Relaxed surfaces of Sc2SbTe (P63/mmc)

Miller indices refer to the conventional cell with roughly a = 4.2 Å, c = 13.7 Å. A slab's termination, or an adsorbate's site, needn't be the most stable one. Unless it was free, the lattice is the bulk crystal's, which may come from another functional.

A (10-10) slab with Sc2Te4 beyond the crystal's formula (12 Sb, 26 Sc and 16 Te atoms), relaxed in r2SCAN+rVV10:
54
Lattice="8.2672 0 0 0 13.6435 0 0 0 26.8326" pbc="T T F"
Te 2.067 3.435 7.478
Te 6.2 3.389 7.503
Sc 6.2 11.509 8.1
Te 0.186 10.192 8.68
Te 3.948 10.192 8.68
Sc 0.053 1.785 8.845
Sc 4.081 1.785 8.845
Sc 4.142 5.077 8.848
Sc 8.259 5.077 8.848
Sb 2.067 0.003 9.715
Sb 2.067 6.817 9.713
Sb 6.2 6.838 9.687
Sb 6.2 0.057 9.795
Sc 4.142 8.385 10.951
Sc 8.258 8.385 10.951
Sc 0.041 12.034 10.982
Sc 4.093 12.034 10.982
Te 4.136 3.415 11.183
Te 8.265 3.415 11.183
Sc 2.067 1.574 12.249
Sc 2.067 5.258 12.241
Sc 6.2 5.263 12.23
Te 2.067 10.2 12.204
Te 6.2 10.224 12.212
Sc 6.2 1.598 12.294
Sb 0 0 13.416
Sb 4.134 0 13.416
Sb 0 6.822 13.416
Sb 4.134 6.822 13.416
Sc 2.067 12.045 14.539
Te 2.067 3.42 14.621
Te 6.2 3.443 14.628
Sc 2.067 8.38 14.602
Sc 6.2 8.386 14.591
Sc 6.2 12.069 14.583
Te 0.002 10.228 15.65
Te 4.131 10.228 15.65
Sc 4.175 1.61 15.85
Sc 8.226 1.61 15.85
Sc 0.009 5.259 15.882
Sc 4.125 5.259 15.882
Sb 2.067 13.586 17.037
Sb 2.067 6.806 17.145
Sb 6.2 6.826 17.12
Sb 6.2 13.641 17.118
Sc 0.009 8.566 17.985
Sc 4.125 8.566 17.985
Sc 4.187 11.858 17.987
Sc 8.214 11.858 17.987
Te 4.32 3.451 18.153
Te 8.081 3.451 18.153
Sc 2.067 2.134 18.733
Te 2.067 10.255 19.33
Te 6.2 10.209 19.354

A (10-10) slab with Sc4Te6 beyond the crystal's formula (12 Sb, 28 Sc and 18 Te atoms), relaxed in r2SCAN+rVV10:
58
Lattice="8.2672 0 0 0 13.6435 0 0 0 31.6057" pbc="T T F"
Te 0 10.233 7.737
Te 4.134 3.411 9.838
Te 0 3.411 9.892
Sc 0 8.731 10.045
Sc 0 11.734 10.045
Te 2.166 10.233 11.095
Te 6.101 10.233 11.095
Sc 2.111 1.774 11.216
Sc 6.156 1.774 11.216
Sc 2.111 5.048 11.216
Sc 6.156 5.048 11.216
Sb 0 0.049 12.135
Sb 0 6.772 12.135
Sb 4.134 6.843 12.087
Sb 4.134 13.623 12.087
Sc 2.073 8.41 13.378
Sc 6.194 8.41 13.378
Sc 2.073 12.056 13.378
Sc 6.194 12.056 13.378
Te 2.066 3.411 13.561
Te 6.202 3.411 13.561
Sc 0 1.58 14.649
Sc 4.134 1.563 14.616
Sc 0 5.241 14.649
Sc 4.134 5.258 14.616
Te 0 10.233 14.615
Te 4.134 10.233 14.597
Sb 2.067 0 15.803
Sb 6.2 0 15.803
Sb 2.067 6.822 15.803
Sb 6.2 6.822 15.803
Te 0 3.411 17.009
Te 4.134 3.411 16.991
Sc 0 8.385 16.99
Sc 4.134 8.402 16.956
Sc 0 12.08 16.99
Sc 4.134 12.063 16.956
Te 2.068 10.233 18.045
Te 6.199 10.233 18.045
Sc 2.061 1.588 18.227
Sc 6.207 1.588 18.227
Sc 2.061 5.234 18.227
Sc 6.207 5.234 18.227
Sb 0 0.021 19.519
Sb 0 6.801 19.519
Sb 4.134 6.871 19.471
Sb 4.134 13.594 19.471
Sc 2.022 8.596 20.39
Sc 6.245 8.596 20.39
Sc 2.022 11.869 20.39
Sc 6.245 11.869 20.39
Te 1.968 3.411 20.511
Te 6.299 3.411 20.511
Sc 4.134 1.909 21.561
Sc 4.134 4.913 21.561
Te 4.134 10.233 21.714
Te 0 10.233 21.768
Te 4.134 3.411 23.868

A (10-10) slab with Te2 beyond the crystal's formula (12 Sb, 24 Sc and 14 Te atoms), relaxed in r2SCAN+rVV10:
50
Lattice="8.2672 0 0 0 13.6435 0 0 0 26.8326" pbc="T T F"
Te 2.071 3.411 7.512
Te 6.197 3.411 7.512
Te 0 10.233 8.716
Sc 0 1.746 8.85
Sc 4.134 1.731 8.827
Sc 0 5.075 8.85
Sc 4.134 5.091 8.827
Sb 2.086 6.85 9.691
Sb 6.182 6.85 9.691
Sb 2.086 13.615 9.691
Sb 6.182 13.615 9.691
Sc 0 8.479 10.842
Sc 0 11.987 10.842
Sc 4.134 8.297 11.079
Sc 4.134 12.168 11.079
Te 0 3.411 11.175
Te 4.134 3.411 11.163
Sc 2.06 1.569 12.237
Sc 6.207 1.569 12.237
Sc 2.06 5.253 12.237
Sc 6.207 5.253 12.237
Te 2.114 10.233 12.18
Te 6.153 10.233 12.18
Sb 0 0 13.416
Sb 4.134 0 13.416
Sb 0 6.822 13.416
Sb 4.134 6.822 13.416
Sc 2.06 8.391 14.596
Sc 6.207 8.391 14.596
Sc 2.06 12.074 14.596
Sc 6.207 12.074 14.596
Te 2.114 3.411 14.652
Te 6.153 3.411 14.652
Te 0 10.233 15.657
Te 4.134 10.233 15.669
Sc 4.134 1.476 15.754
Sc 4.134 5.346 15.754
Sc 0 1.657 15.991
Sc 0 5.165 15.991
Sb 2.086 0.028 17.141
Sb 6.182 0.028 17.141
Sb 2.086 6.794 17.141
Sb 6.182 6.794 17.141
Sc 0 8.568 17.983
Sc 4.134 8.553 18.006
Sc 0 11.897 17.983
Sc 4.134 11.912 18.006
Te 0 3.411 18.117
Te 2.071 10.233 19.321
Te 6.197 10.233 19.321

A (10-10) slab (6 Sb, 12 Sc and 6 Te atoms), relaxed in r2SCAN+rVV10:
24
Lattice="4.1336 0 0 0 13.6435 0 0 0 26.8326" pbc="T T F"
Te 2.067 3.411 7.558
Sc 0 1.733 8.888
Sc 0 5.088 8.888
Sb 2.067 6.898 9.687
Sb 2.067 13.567 9.687
Sc 0 8.304 11.083
Sc 0 12.161 11.083
Te 0 3.411 11.211
Te 2.067 10.233 12.097
Sc 2.067 1.578 12.256
Sc 2.067 5.244 12.256
Sb 0 0 13.416
Sb 0 6.822 13.416
Sc 2.067 8.4 14.576
Sc 2.067 12.065 14.576
Te 2.067 3.411 14.736
Te 0 10.233 15.622
Sc 0 1.482 15.749
Sc 0 5.339 15.749
Sb 2.067 0.077 17.146
Sb 2.067 6.745 17.146
Sc 0 8.555 17.945
Sc 0 11.91 17.945
Te 2.067 10.233 19.274

A (10-10) slab with Te2 beyond the crystal's formula (6 Sb, 12 Sc and 8 Te atoms), relaxed in r2SCAN+rVV10:
26
Lattice="4.1336 0 0 0 13.6435 0 0 0 26.8326" pbc="T T F"
Te 2.067 3.411 7.48
Sc 0 1.736 8.794
Sc 0 5.086 8.794
Te 0 10.233 8.782
Sb 2.067 0.005 9.69
Sb 2.067 6.817 9.69
Sc 0 8.475 10.876
Sc 0 11.99 10.876
Te 0 3.411 11.125
Sc 2.067 1.555 12.212
Sc 2.067 5.267 12.212
Te 2.067 10.233 12.279
Sb 0 0 13.416
Sb 0 6.822 13.416
Te 2.067 3.411 14.554
Sc 2.067 8.377 14.621
Sc 2.067 12.088 14.621
Te 0 10.233 15.707
Sc 0 1.654 15.956
Sc 0 5.168 15.956
Sb 2.067 6.827 17.143
Sb 2.067 13.639 17.143
Sc 0 8.558 18.038
Sc 0 11.908 18.038
Te 0 3.411 18.051
Te 2.067 10.233 19.353

A (10-10) slab with Te2 beyond the crystal's formula (14 Sb, 28 Sc and 16 Te atoms), relaxed in r2SCAN+rVV10:
58
Lattice="8.2672 0 0 0 13.6435 0 0 0 29.2191" pbc="T T F"
Sb 0 13.329 7.358
Te 2.1 3.451 8.656
Te 6.167 3.451 8.656
Sc 1.824 11.95 8.965
Sc 6.443 11.95 8.965
Sc 0 1.531 9.526
Te 4.134 10.344 9.674
Te 0 10.1 9.913
Sc 4.134 1.819 10
Sc 0 5.037 10.023
Sc 4.134 5.095 10.042
Sb 2.052 6.837 10.876
Sb 6.215 6.837 10.876
Sb 2.056 0.121 11.078
Sb 6.211 0.121 11.078
Sc 4.134 8.366 12.112
Sc 4.134 12.037 12.141
Sc 0 8.334 12.208
Sc 0 12.014 12.238
Te 0 3.365 12.302
Te 4.134 3.415 12.374
Sc 2.052 5.247 13.415
Sc 6.216 5.247 13.415
Te 2.08 10.186 13.359
Te 6.187 10.186 13.359
Sc 2.061 1.633 13.534
Sc 6.206 1.633 13.534
Sb 0 0 14.61
Sb 4.134 0 14.61
Sb 0 6.822 14.61
Sb 4.134 6.822 14.61
Sc 2.061 12.011 15.685
Sc 6.206 12.011 15.685
Sc 2.052 8.396 15.804
Sc 6.216 8.396 15.804
Te 2.08 3.457 15.86
Te 6.187 3.457 15.86
Te 4.134 10.228 16.845
Te 0 10.278 16.918
Sc 0 1.63 16.981
Sc 0 5.31 17.011
Sc 4.134 1.607 17.078
Sc 4.134 5.278 17.107
Sb 2.056 13.523 18.141
Sb 6.211 13.523 18.141
Sb 2.052 6.807 18.343
Sb 6.215 6.807 18.343
Sc 4.134 8.549 19.177
Sc 0 8.606 19.197
Sc 4.134 11.825 19.219
Te 0 3.544 19.306
Te 4.134 3.299 19.545
Sc 0 12.112 19.693
Sc 1.824 1.693 20.255
Sc 6.443 1.693 20.255
Te 2.1 10.193 20.563
Te 6.167 10.193 20.563
Sb 0 0.314 21.861

A (10-10) slab with Sc2Te2 beyond the crystal's formula (12 Sb, 26 Sc and 14 Te atoms), relaxed in r2SCAN+rVV10:
52
Lattice="8.2672 0 0 0 13.6435 0 0 0 26.8326" pbc="T T F"
Te 2.077 3.411 7.537
Te 6.222 3.411 7.55
Te 7.859 10.233 8.725
Sc 4.133 1.722 8.842
Sc 4.133 5.1 8.842
Sc 0.033 1.71 8.863
Sc 0.034 5.111 8.863
Sc 2.253 10.233 9.213
Sb 2.109 7.066 9.593
Sb 2.109 13.4 9.593
Sb 6.187 6.846 9.689
Sb 6.187 13.619 9.688
Sc 8.179 8.402 10.998
Sc 8.179 12.063 10.998
Sc 4.212 8.425 11.097
Sc 4.212 12.04 11.097
Te 0.033 3.411 11.158
Te 4.122 3.411 11.156
Sc 2.07 1.5 12.146
Sc 2.07 5.321 12.146
Sc 6.209 1.563 12.237
Sc 6.209 5.259 12.237
Te 2.04 10.233 12.206
Te 6.195 10.233 12.32
Sb 0 0 13.416
Sb 4.134 0 13.416
Sb 0 6.822 13.416
Sb 4.134 6.822 13.416
Te 2.072 3.411 14.513
Te 6.227 3.411 14.626
Sc 2.058 8.385 14.596
Sc 2.058 12.081 14.596
Sc 6.197 8.322 14.686
Sc 6.197 12.143 14.686
Sc 4.055 1.604 15.736
Sc 4.055 5.218 15.736
Te 4.145 10.233 15.677
Te 8.234 10.233 15.675
Sc 0.088 1.581 15.835
Sc 0.088 5.241 15.835
Sb 2.08 0.025 17.144
Sb 2.08 6.797 17.144
Sb 6.158 0.244 17.239
Sb 6.158 6.578 17.239
Sc 6.015 3.411 17.62
Sc 4.134 8.544 17.991
Sc 8.233 8.532 17.969
Sc 4.134 11.921 17.991
Sc 8.234 11.933 17.969
Te 0.408 3.411 18.107
Te 2.046 10.232 19.283
Te 6.19 10.232 19.296

A (10-10) slab with Sc2Te2 beyond the crystal's formula (12 Sb, 26 Sc and 14 Te atoms), relaxed in r2SCAN+rVV10:
52
Lattice="4.1336 0 0 0 27.287 0 0 0 26.8326" pbc="T T F"
Te 2.067 3.393 7.48
Te 2.067 17.131 7.518
Sc 2.067 21.962 7.921
Te 0 23.78 8.625
Sc 0 18.842 8.736
Sc 0 1.717 8.808
Sc 0 5.076 8.809
Sc 0 15.478 8.892
Sb 2.067 6.887 9.611
Sb 2.067 13.661 9.659
Sb 2.067 27.227 9.657
Sb 2.067 20.327 10.1
Sc 0 8.267 11.043
Sc 0 12.237 11.026
Sc 0 25.728 10.977
Te 0 3.387 11.125
Sc 0 22.122 11.07
Te 0 17.111 11.23
Te 2.067 10.28 11.959
Sc 2.067 1.542 12.198
Sc 2.067 5.228 12.168
Sc 2.067 15.248 12.269
Te 2.067 23.918 12.251
Sc 2.067 18.802 12.498
Sb 0 0 13.416
Sb 0 6.76 13.381
Sb 0 13.643 13.416
Sb 0 20.527 13.451
Sc 2.067 8.485 14.335
Te 2.067 3.369 14.581
Sc 2.067 12.039 14.564
Sc 2.067 25.745 14.635
Sc 2.067 22.059 14.665
Te 2.067 17.007 14.874
Te 0 10.176 15.602
Te 0 23.9 15.708
Sc 0 5.165 15.763
Sc 0 15.05 15.807
Sc 0 19.02 15.79
Sc 0 1.559 15.856
Sb 2.067 6.96 16.733
Sb 2.067 0.06 17.175
Sb 2.067 13.626 17.174
Sb 2.067 20.4 17.221
Sc 0 11.809 17.941
Sc 0 22.211 18.024
Sc 0 25.57 18.025
Sc 0 8.445 18.097
Te 0 3.507 18.207
Sc 2.067 5.325 18.912
Te 2.067 10.156 19.314
Te 2.067 23.894 19.353
